Relaxed structures from a DFT study of these cases:
- the reaction Ni(acac)* + Cl* → NiCl(acac)(g) at the added Ni atom (originally bonded to 4 Cl) on NiCl2(10-14) with one added NiCl2 unit
- the reaction Ni* + Cl* + Hacac(g) → Ni(acac)* + HCl(g) at the added Ni atom (originally bonded to 4 Cl) on NiCl2(10-14) with one added NiCl2 unit
- the reaction Ni* + 2 Cl* + Hacac(g) → NiCl(acac)(g) + HCl(g) at the added Ni atom (originally bonded to 4 Cl) on NiCl2(10-14) with one added NiCl2 unit
- the etch reaction NiCl2(s) + Hacac(g) → NiCl(acac)(g) + HCl(g) of bulk NiCl2 (R-3m)
- the added Ni atom (originally bonded to 4 Cl) carrying 1 acac (the surface has 1 Cl fewer) on NiCl2(10-14) with one added NiCl2 unit
- the reaction Ni* + 2 Cl* → NiCl2(g) at the added Ni atom (originally bonded to 4 Cl) on NiCl2(10-14) with one added NiCl2 unit

They can include metastable forms and reference structures, such as a clean host or a free molecule. Learned potentials proposed many of the starting structures, and made any amorphous part.

A slab (C5Cl49H7Ni25O2, net moment 50 μB), relaxed in r2SCAN+rVV10 with the first 18 atoms held:
88
Lattice="12.4831 0 0 -4.6805 11.5724 0 0 0 30" pbc="T T F"
Cl 9.55 1.821 6
Cl 6.689 3.749 6
Cl 3.828 5.678 6
Cl 0.968 7.607 6
Cl -1.893 9.536 6
Cl 7.73 11.464 6
Cl 4.924 1.132 6.312
Cl 2.064 3.06 6.312
Cl -0.797 4.989 6.312
Cl 8.825 6.918 6.312
Cl 5.965 8.847 6.312
Cl 3.104 10.775 6.312
Ni 7.295 1.563 6.384
Ni 4.435 3.492 6.384
Ni 1.574 5.42 6.384
Ni -1.287 7.349 6.384
Ni 8.336 9.278 6.384
Ni 5.475 11.207 6.384
Ni 4.868 1.047 8.717
Cl 7.226 1.46 8.705
Ni 2.005 2.973 8.717
Cl 4.366 3.386 8.702
Ni -0.859 4.898 8.72
Cl 1.502 5.313 8.701
Ni 8.764 6.826 8.72
Cl -1.361 7.239 8.701
Ni 5.905 8.76 8.717
Cl 8.264 9.17 8.701
Ni 3.047 10.692 8.717
Cl 5.404 11.103 8.702
Cl 2.518 0.642 8.754
Cl -0.346 2.571 8.76
Cl 9.271 4.495 8.764
Cl 6.413 6.43 8.76
Cl 3.552 8.362 8.755
Cl 0.695 10.289 8.757
Ni 2.477 0.577 11.143
Cl 4.821 0.977 11.108
Cl 1.971 2.907 11.106
Cl -0.892 4.84 11.106
Cl 8.722 6.773 11.106
Ni 3.508 8.299 11.143
Cl 5.857 8.703 11.106
Ni 0.651 10.222 11.146
Cl 2.999 10.622 11.108
Cl 0.129 0.161 11.167
Cl 9.767 2.098 11.241
Ni -0.38 2.509 11.151
Cl 6.862 4.056 11.241
Ni 9.229 4.431 11.153
Cl 4.002 5.966 11.168
Ni 6.369 6.375 11.151
Cl 1.147 7.882 11.179
Cl -1.703 9.804 11.18
Ni 0.064 0.048 13.479
Cl 9.212 4.407 13.516
Ni 3.924 5.865 13.48
Ni 1.082 7.792 13.499
Ni -1.764 9.709 13.498
Cl 2.429 0.487 13.56
Cl 7.358 1.66 13.604
Ni 9.742 2.033 13.648
Cl -0.374 2.422 13.559
Ni 6.816 4.012 13.65
Cl 6.288 6.35 13.559
Cl 3.442 8.222 13.561
Cl 0.6 10.146 13.562
Cl 4.518 3.692 13.863
Cl 1.671 5.603 13.895
Cl -1.167 7.524 13.917
Cl 8.468 9.434 13.896
Cl 5.629 11.356 13.857
O 9.412 2.238 15.725
O 7.137 3.783 15.726
Ni 7.475 1.833 15.882
H -0.627 3.755 16.038
H 7.629 6.606 16.012
C 9.874 3.167 16.495
C 7.832 4.556 16.495
H -0.76 2.133 16.724
H 6.191 5.891 16.745
C -1.148 3.148 16.786
C 7.279 5.909 16.781
C 9.084 4.201 17.004
Cl 6.643 0.609 17.383
H 9.557 4.896 17.683
H 7.626 6.278 17.744
H -0.939 3.58 17.763

A slab (C5Cl49H7Ni25O2, net moment 50 μB), relaxed in r2SCAN+rVV10 with the first 18 atoms held:
88
Lattice="12.4831 0 0 -4.6805 11.5724 0 0 0 30" pbc="T T F"
Cl 9.55 1.821 6
Cl 6.689 3.749 6
Cl 3.828 5.678 6
Cl 0.968 7.607 6
Cl -1.893 9.536 6
Cl 7.73 11.464 6
Cl 4.924 1.132 6.312
Cl 2.064 3.06 6.312
Cl -0.797 4.989 6.312
Cl 8.825 6.918 6.312
Cl 5.965 8.847 6.312
Cl 3.104 10.775 6.312
Ni 7.295 1.563 6.384
Ni 4.435 3.492 6.384
Ni 1.574 5.42 6.384
Ni -1.287 7.349 6.384
Ni 8.336 9.278 6.384
Ni 5.475 11.207 6.384
Cl 2.517 0.647 8.747
Ni 4.868 1.05 8.713
Cl 7.228 1.46 8.703
Ni 1.999 2.972 8.718
Cl 4.365 3.385 8.701
Ni -0.866 4.896 8.734
Cl 1.494 5.309 8.702
Cl 6.416 6.426 8.747
Ni 8.767 6.821 8.726
Cl -1.36 7.237 8.703
Cl 3.548 8.368 8.74
Ni 5.907 8.756 8.712
Cl 8.267 9.165 8.7
Cl 0.693 10.293 8.747
Ni 3.047 10.695 8.713
Cl 5.406 11.099 8.702
Cl -0.355 2.573 8.771
Cl 9.272 4.495 8.786
Cl 0.139 0.16 11.147
Ni 2.478 0.581 11.135
Cl 4.822 0.976 11.104
Cl 1.967 2.904 11.106
Cl -0.903 4.834 11.132
Cl 3.996 5.969 11.116
Ni 6.369 6.362 11.134
Cl 8.715 6.77 11.117
Ni 3.506 8.302 11.121
Cl 5.854 8.693 11.096
Ni 0.65 10.223 11.131
Cl 2.994 10.625 11.104
Ni -0.388 2.504 11.169
Cl 6.868 4.038 11.24
Ni 9.223 4.427 11.198
Cl 1.144 7.884 11.155
Cl -1.705 9.81 11.16
Cl 9.752 2.099 11.257
Ni 3.899 5.854 13.413
Ni 0.053 0.035 13.456
Cl 6.269 6.33 13.53
Ni 1.07 7.775 13.469
Cl 3.434 8.207 13.543
Ni -1.774 9.693 13.472
Cl 2.432 0.475 13.566
Cl -0.376 2.393 13.572
Ni 6.778 3.998 13.648
Cl 9.153 4.364 13.584
Cl 0.593 10.133 13.554
Cl 7.328 1.636 13.686
Ni 9.743 1.994 13.668
Cl 4.465 3.658 13.706
Cl 5.613 11.293 13.715
Cl 1.663 5.589 13.87
Cl -1.175 7.511 13.874
Cl 8.465 9.425 13.872
O 6.798 3.839 15.813
Ni 7.47 2.017 15.933
H 4.831 6.034 16.029
Cl 9.67 2.09 16.061
H 6.524 6.23 16.484
O 5.864 1.262 16.572
C 5.808 4.216 16.571
H 3.135 0.934 16.67
C 5.61 5.691 16.719
C 4.928 1.947 17.087
C 4.939 3.351 17.214
C 3.736 1.175 17.553
H 5.271 5.931 17.726
H 4.133 3.801 17.777
H 4.051 0.233 18.001
H 3.117 1.742 18.243

A slab (C5Cl49H7Ni25O2, net moment 50 μB), relaxed in r2SCAN+rVV10 with the first 18 atoms held:
88
Lattice="12.4831 0 0 -4.6805 11.5724 0 0 0 30" pbc="T T F"
Cl 9.55 1.821 6
Cl 6.689 3.749 6
Cl 3.828 5.678 6
Cl 0.968 7.607 6
Cl -1.893 9.536 6
Cl 7.73 11.464 6
Cl 4.924 1.132 6.312
Cl 2.064 3.06 6.312
Cl -0.797 4.989 6.312
Cl 8.825 6.918 6.312
Cl 5.965 8.847 6.312
Cl 3.104 10.775 6.312
Ni 7.295 1.563 6.384
Ni 4.435 3.492 6.384
Ni 1.574 5.42 6.384
Ni -1.287 7.349 6.384
Ni 8.336 9.278 6.384
Ni 5.475 11.207 6.384
Ni 4.864 1.042 8.709
Cl 7.226 1.457 8.7
Ni 1.995 2.968 8.724
Cl 4.357 3.381 8.699
Ni -0.86 4.893 8.732
Cl 1.498 5.309 8.702
Cl 6.415 6.438 8.748
Ni 8.768 6.829 8.72
Cl -1.359 7.238 8.701
Cl 3.559 8.361 8.747
Ni 5.91 8.766 8.715
Cl 8.265 9.175 8.702
Cl 0.701 10.284 8.743
Ni 3.051 10.692 8.712
Cl 5.409 11.105 8.704
Cl 2.507 0.64 8.75
Cl -0.353 2.565 8.788
Cl 9.277 4.499 8.772
Ni 2.478 0.575 11.133
Cl 4.83 0.972 11.089
Cl 1.968 2.906 11.112
Cl 6.858 4.048 11.146
Cl -0.903 4.845 11.125
Ni 6.368 6.373 11.136
Cl 8.714 6.776 11.11
Ni 3.513 8.294 11.131
Cl 5.859 8.697 11.107
Cl -1.689 9.798 11.149
Ni 0.66 10.219 11.126
Cl 3.006 10.618 11.102
Ni -0.395 2.505 11.196
Ni 9.229 4.441 11.172
Cl 4.006 5.956 11.161
Cl 1.16 7.875 11.159
Cl 0.14 0.169 11.277
Cl 9.736 2.119 11.271
Cl 2.526 0.498 13.519
Ni 6.768 3.923 13.455
Ni 3.932 5.849 13.475
Ni 1.087 7.767 13.472
Ni -1.739 9.69 13.458
Cl 0.619 10.123 13.548
Cl -0.426 2.467 13.575
Cl 9.115 4.417 13.577
Cl 6.285 6.29 13.556
Cl 3.451 8.21 13.558
Ni 0.168 0.147 13.692
Cl 7.316 1.725 13.706
Ni 9.629 2.087 13.698
Cl 5.56 11.269 13.704
Cl 4.515 3.666 13.879
Cl 1.686 5.585 13.885
Cl -1.157 7.503 13.869
Cl 8.513 9.449 13.888
O -0.073 0.261 15.773
H 1.778 2.091 15.863
Ni 5.828 11.486 15.932
Cl 9.712 2.005 16.055
H 2.646 0.613 16.228
C 1.897 1.308 16.613
C 0.601 0.602 16.825
H 2.264 1.736 17.542
O 5.856 10.915 17.716
C 0.181 0.319 18.122
C 6.809 11.22 18.501
H 0.855 0.605 18.917
C 6.608 10.827 19.932
H 6.384 9.76 19.978
H 5.734 11.353 20.322
H 7.473 11.046 20.552

A slab (C5Cl49H7Ni25O2, net moment 50 μB), relaxed in r2SCAN+rVV10 with the first 18 atoms held:
88
Lattice="12.4831 0 0 -4.6805 11.5724 0 0 0 30" pbc="T T F"
Cl 9.55 1.821 6
Cl 6.689 3.749 6
Cl 3.828 5.678 6
Cl 0.968 7.607 6
Cl -1.893 9.536 6
Cl 7.73 11.464 6
Cl 4.924 1.132 6.312
Cl 2.064 3.06 6.312
Cl -0.797 4.989 6.312
Cl 8.825 6.918 6.312
Cl 5.965 8.847 6.312
Cl 3.104 10.775 6.312
Ni 7.295 1.563 6.384
Ni 4.435 3.492 6.384
Ni 1.574 5.42 6.384
Ni -1.287 7.349 6.384
Ni 8.336 9.278 6.384
Ni 5.475 11.207 6.384
Ni 4.864 1.042 8.711
Cl 7.224 1.456 8.7
Ni 1.995 2.969 8.724
Cl 4.359 3.382 8.699
Ni -0.859 4.893 8.732
Cl 1.497 5.31 8.702
Ni 8.768 6.829 8.722
Cl -1.361 7.238 8.702
Ni 5.91 8.767 8.716
Cl 8.266 9.176 8.701
Cl 0.702 10.283 8.745
Ni 3.051 10.692 8.716
Cl 5.406 11.108 8.704
Cl 2.51 0.64 8.752
Cl -0.352 2.565 8.789
Cl 9.278 4.498 8.776
Cl 6.417 6.437 8.751
Cl 3.56 8.362 8.751
Ni 2.48 0.579 11.135
Cl 4.834 0.972 11.092
Cl 1.972 2.908 11.111
Cl -0.901 4.848 11.126
Ni 6.369 6.376 11.139
Cl 8.716 6.779 11.113
Ni 3.514 8.297 11.134
Cl 5.861 8.699 11.108
Ni 0.662 10.222 11.13
Cl 3.008 10.621 11.108
Ni -0.393 2.509 11.194
Cl 6.858 4.05 11.151
Ni 9.23 4.443 11.174
Cl 4.006 5.959 11.166
Cl 1.159 7.88 11.164
Cl -1.69 9.803 11.157
Cl 0.141 0.172 11.283
Cl 9.738 2.12 11.278
Cl 2.534 0.506 13.522
Ni 6.771 3.929 13.461
Ni 3.934 5.853 13.478
Ni 1.089 7.77 13.477
Ni -1.737 9.697 13.467
Cl -0.421 2.482 13.571
Cl 9.117 4.424 13.575
Cl 6.289 6.294 13.56
Cl 3.454 8.213 13.561
Cl 0.621 10.127 13.553
Ni 0.181 0.165 13.701
Cl 7.323 1.731 13.718
Ni 9.635 2.094 13.705
Cl 5.574 11.276 13.738
Cl 4.518 3.669 13.887
Cl 1.687 5.589 13.893
Cl -1.156 7.51 13.874
Cl 8.518 9.466 13.91
O -0.04 0.321 15.778
H 1.727 2.233 15.758
Ni 5.869 11.521 15.963
Cl 9.728 2.035 16.058
H 2.664 0.823 16.214
C 1.88 1.503 16.554
C 0.619 0.75 16.808
H 2.223 2.005 17.456
O 5.934 11.001 17.764
C 0.211 0.52 18.119
C 6.87 11.389 18.533
H 0.87 0.881 18.896
C 6.684 11.065 19.983
H 6.504 9.994 20.087
H 10.47 0.002 20.347
H 7.54 11.354 20.588

A molecule (C5ClH7NiO2, net moment 2 μB), relaxed in r2SCAN+rVV10:
16
C5ClH7NiO2
Ni 1.03 2.315 -0.042
Cl 1.407 4.189 0.791
O 1.734 0.653 0.442
C 1.068 -0.438 0.454
C 1.817 -1.633 0.959
C -0.256 -0.568 0.022
C -1.004 0.463 -0.554
C -2.381 0.193 -1.078
O -0.598 1.667 -0.695
H 1.215 -2.537 0.943
H 2.156 -1.436 1.977
H 2.711 -1.778 0.35
H -0.711 -1.546 0.083
H -2.675 -0.846 -0.958
H -2.422 0.465 -2.134
H -3.092 0.837 -0.558

A molecule (C5ClH7NiO2), relaxed in r2SCAN+rVV10:
16
C5ClH7NiO2
Ni -0.8 -0.172 2.298
Cl -1.866 0.333 4.002
O 0.355 -1.192 1.404
C 0.727 -1.03 0.193
C 1.72 -2.028 -0.31
C 0.253 0.001 -0.62
C -0.672 0.939 -0.172
C -1.163 2.032 -1.072
O -1.184 0.974 1.003
H 2.617 -1.99 0.31
H 1.987 -1.843 -1.347
H 1.305 -3.033 -0.213
H 0.614 0.072 -1.635
H -0.722 1.964 -2.062
H -0.922 2.999 -0.629
H -2.25 1.975 -1.149
